Relaxed structures: Fm-3m ThP(100) on Fddd BaAu2P4(011)

9 cells of ThP(100) on 2 of BaAu2P4(011), with [01-1] along [01-1]; the film is strained by +5.0% and −5.0% in the plane and +0.3% along its normal. The learned potential PET-MAD placed the film on the substrate, for up to three pairs of terminations. DFT then relaxed up to 6 Å on each side of the interface, with the rest of the substrate held and the rest of the film rigid, and the same atoms of each slab alone.

The interface (48 Au, 24 Ba, 132 P and 36 Th atoms), relaxed in r2SCAN+rVV10:
240
Lattice="0 11.8011 0 -13.0354 0 0 0 0 48" pbc="T T F"
P -10.262 2.231 6.612
P -3.744 2.231 6.612
P -7.673 8.134 6.638
P -1.156 8.134 6.638
Au -8.414 0.844 6.917
Au -1.896 0.844 6.917
Au -9.519 6.734 6.919
Au -3.001 6.734 6.919
P -11.578 5.838 7.724
P -5.06 5.838 7.724
P -12.876 11.744 7.718
P -6.359 11.744 7.718
P -11.813 1.877 8.095
P -5.295 1.877 8.095
Ba -7.911 4.097 8.148
Ba -1.393 4.097 8.148
P -12.62 7.78 8.098
P -6.103 7.78 8.098
Ba -10.024 10.013 8.139
Ba -3.507 10.013 8.139
Au -9.891 1.496 9.43
Au -3.373 1.496 9.43
Au -8.04 7.4 9.421
Au -1.522 7.4 9.421
P -6.983 11.203 9.749
P -0.465 11.203 9.749
P -10.939 5.296 9.753
P -4.421 5.296 9.753
P -7.867 1.251 10.617
P -1.349 1.251 10.617
P -10.055 7.149 10.618
P -3.538 7.149 10.618
Au -13.01 5.11 10.916
Au -6.493 5.11 10.916
Au -11.434 11.011 10.919
Au -4.916 11.011 10.919
P -8.543 4.45 11.954
P -2.026 4.45 11.954
P -9.38 10.351 11.954
P -2.863 10.351 11.954
Ba -11.406 2.479 12.257
Ba -4.888 2.479 12.257
Ba -6.518 8.38 12.257
Ba 0 8.38 12.257
P -8.543 0.509 12.559
P -2.026 0.509 12.559
P -9.38 6.409 12.559
P -2.863 6.409 12.559
Au -11.406 5.79 13.603
Au -4.888 5.79 13.603
Au -6.518 11.69 13.603
Au 0 11.69 13.603
P -7.751 3.679 13.849
P -1.233 3.679 13.849
P -10.173 9.58 13.849
P -3.655 9.58 13.849
P -6.914 5.504 14.784
P -0.396 5.504 14.784
P -11.01 11.405 14.784
P -4.492 11.405 14.784
Au -9.777 3.394 15.029
Au -3.259 3.394 15.029
Au -8.147 9.295 15.029
Au -1.629 9.295 15.029
P -11.802 2.774 16.073
P -5.284 2.774 16.073
P -12.639 8.675 16.073
P -6.122 8.675 16.073
Ba -8.147 0.803 16.376
Ba -1.629 0.803 16.376
Ba -9.777 6.704 16.376
Ba -3.259 6.704 16.376
P -12.639 4.733 16.679
P -6.122 4.733 16.679
P -11.802 10.634 16.679
P -5.284 10.634 16.679
Au -8.147 4.114 17.723
Au -1.629 4.114 17.723
Au -9.777 10.014 17.723
Au -3.259 10.014 17.723
P -11.01 2.003 17.968
P -4.492 2.003 17.968
P -6.914 7.904 17.968
P -0.396 7.904 17.968
P -10.173 3.828 18.903
P -3.655 3.828 18.903
P -7.751 9.729 18.903
P -1.233 9.729 18.903
Au -6.518 1.718 19.149
Au 0 1.718 19.149
Au -11.406 7.618 19.149
Au -4.888 7.618 19.149
P -8.543 1.098 20.193
P -2.026 1.098 20.193
P -9.38 6.999 20.193
P -2.863 6.999 20.193
Ba -6.518 5.028 20.495
Ba 0 5.028 20.495
Ba -11.406 10.929 20.495
Ba -4.888 10.929 20.495
P -9.38 3.057 20.798
P -2.863 3.057 20.798
P -8.543 8.958 20.798
P -2.026 8.958 20.798
Au -11.406 2.437 21.842
Au -4.888 2.437 21.842
Au -6.518 8.338 21.842
Au 0 8.338 21.842
P -7.751 0.327 22.088
P -1.233 0.327 22.088
P -10.173 6.228 22.088
P -3.655 6.228 22.088
P -6.914 2.152 23.023
P -0.396 2.152 23.023
P -11.01 8.053 23.023
P -4.492 8.053 23.023
Au -9.777 0.042 23.268
Au -3.259 0.042 23.268
Au -8.147 5.942 23.268
Au -1.629 5.942 23.268
P -12.639 5.323 24.312
P -6.122 5.323 24.312
P -11.802 11.223 24.312
P -5.284 11.223 24.312
Ba -9.777 3.352 24.615
Ba -3.259 3.352 24.615
Ba -8.147 9.253 24.615
Ba -1.629 9.253 24.615
P -12.639 1.381 24.917
P -6.122 1.381 24.917
P -11.802 7.282 24.917
P -5.284 7.282 24.917
Au -8.186 0.694 25.94
Au -1.717 0.726 25.861
Au -9.731 6.675 25.937
Au -3.218 6.615 25.986
P -0.349 4.562 26.237
P -6.798 4.639 26.285
P -11.085 10.463 26.283
P -4.639 10.517 26.296
P -3.76 0.62 27.093
P -10.166 0.48 27.238
P -7.68 6.518 27.153
Au -11.263 4.369 27.266
P -1.182 6.359 27.254
Au -0.151 10.296 27.317
Au -4.724 4.37 27.415
Au -6.68 10.252 27.477
Ba -0.026 1.706 28.352
Ba -6.662 1.771 28.441
P -9.291 3.795 28.455
P -2.177 9.84 28.495
Ba -4.69 7.521 28.601
Ba -11.318 7.649 28.666
P -2.906 3.697 28.829
P -8.519 9.718 28.971
P -2.969 0.059 29.068
P -8.495 5.772 29.078
P -1.715 5.577 29.258
P -9.597 11.711 29.318
Au -12.564 4.639 29.857
Au -6.476 4.865 29.911
P -0.592 9.419 29.911
Au -5.009 10.963 29.939
P -10.51 3.414 30.268
P -4.531 3.51 30.324
P -6.819 9.392 30.301
Au -11.703 10.911 30.299
Th -9.474 1.402 32.31
Th -9.366 5.241 32.4
Th -4.927 1.38 32.492
P -11.436 7.288 32.461
Th -9.179 9.253 32.503
P -7.213 3.272 32.573
Th -0.684 5.345 32.611
P -2.912 7.306 32.574
Th -5.132 9.263 32.643
Th -0.666 1.313 32.733
P -2.663 3.296 32.721
Th -4.949 5.239 32.671
P -7.182 7.138 32.706
Th -0.64 9.241 32.658
P -2.84 11.176 32.696
P -7.251 11.404 32.743
P -11.648 3.296 32.834
P -11.462 11.172 32.758
P -9.36 1.371 35.385
P -5.001 1.369 35.413
P -9.349 5.289 35.376
P -9.332 9.224 35.398
P -0.648 1.347 35.511
Th -7.193 3.32 35.542
P -5.006 5.285 35.509
P -0.648 5.312 35.475
Th -11.497 7.27 35.528
P -5.019 9.226 35.481
P -0.657 9.222 35.535
Th -11.504 3.335 35.62
Th -2.819 3.334 35.586
Th -7.188 7.246 35.579
Th -2.846 7.265 35.567
Th -11.487 11.178 35.605
Th -7.194 11.216 35.574
Th -2.847 11.185 35.594
Th -9.344 1.362 38.434
Th -4.999 1.362 38.434
Th -0.654 1.362 38.434
P -11.517 3.328 38.443
P -7.172 3.328 38.443
P -2.827 3.328 38.443
Th -9.344 5.295 38.434
Th -4.999 5.295 38.434
Th -0.654 5.295 38.434
P -11.517 7.261 38.443
P -7.172 7.261 38.443
P -2.827 7.261 38.443
Th -9.344 9.229 38.434
Th -4.999 9.229 38.434
Th -0.654 9.229 38.434
P -11.517 11.195 38.443
P -7.172 11.195 38.443
P -2.827 11.195 38.443
Th -11.513 3.325 41.218
Th -7.168 3.325 41.218
Th -2.822 3.325 41.218
Th -11.513 7.259 41.218
Th -7.168 7.259 41.218
Th -2.822 7.259 41.218
Th -11.513 11.192 41.218
Th -7.168 11.192 41.218
Th -2.822 11.192 41.218
P -9.339 1.359 41.423
P -4.994 1.359 41.423
P -0.649 1.359 41.423
P -9.339 5.293 41.423
P -4.994 5.293 41.423
P -0.649 5.293 41.423
P -9.339 9.226 41.423
P -4.994 9.226 41.423
P -0.649 9.226 41.423

The strained slab of Fm-3m ThP(100) alone (36 P and 36 Th atoms), relaxed in r2SCAN+rVV10:
72
Lattice="0 11.8011 0 -13.0354 0 0 0 0 22.4" pbc="T T F"
P -11.489 3.328 6.766
P -7.143 3.328 6.765
P -2.798 3.328 6.765
P -11.488 7.262 6.765
P -7.143 7.262 6.765
P -2.798 7.262 6.765
P -11.489 11.195 6.765
P -7.143 11.196 6.765
P -2.798 11.195 6.765
Th -9.316 1.361 6.984
Th -4.971 1.361 6.984
Th -0.626 1.361 6.984
Th -9.316 5.295 6.984
Th -4.971 5.295 6.984
Th -0.626 5.295 6.984
Th -9.316 9.229 6.984
Th -4.971 9.229 6.984
Th -0.626 9.229 6.984
P -9.318 1.362 9.753
P -4.973 1.362 9.753
P -0.628 1.362 9.753
Th -11.49 3.329 9.786
Th -7.145 3.329 9.786
Th -2.8 3.329 9.786
P -9.318 5.296 9.753
P -4.973 5.296 9.753
P -0.628 5.296 9.753
Th -11.49 7.263 9.786
Th -7.145 7.262 9.786
Th -2.8 7.262 9.786
P -9.318 9.23 9.753
P -4.973 9.229 9.753
P -0.628 9.23 9.753
Th -11.49 11.196 9.786
Th -7.145 11.196 9.786
Th -2.8 11.196 9.786
Th -9.32 1.363 12.655
Th -4.975 1.363 12.655
Th -0.63 1.363 12.655
P -11.493 3.329 12.664
P -7.148 3.329 12.664
P -2.803 3.329 12.664
Th -9.32 5.296 12.655
Th -4.975 5.296 12.655
Th -0.63 5.296 12.655
P -11.493 7.262 12.664
P -7.148 7.262 12.664
P -2.803 7.262 12.664
Th -9.32 9.23 12.655
Th -4.975 9.23 12.655
Th -0.63 9.23 12.655
P -11.493 11.196 12.664
P -7.148 11.196 12.664
P -2.803 11.196 12.664
Th -11.489 3.326 15.439
Th -7.144 3.326 15.439
Th -2.798 3.326 15.439
Th -11.489 7.26 15.439
Th -7.144 7.26 15.439
Th -2.798 7.26 15.439
Th -11.489 11.194 15.439
Th -7.144 11.194 15.439
Th -2.798 11.194 15.439
P -9.315 1.36 15.644
P -4.97 1.36 15.644
P -0.625 1.36 15.644
P -9.315 5.294 15.644
P -4.97 5.294 15.644
P -0.625 5.294 15.644
P -9.315 9.228 15.644
P -4.97 9.228 15.644
P -0.625 9.228 15.644
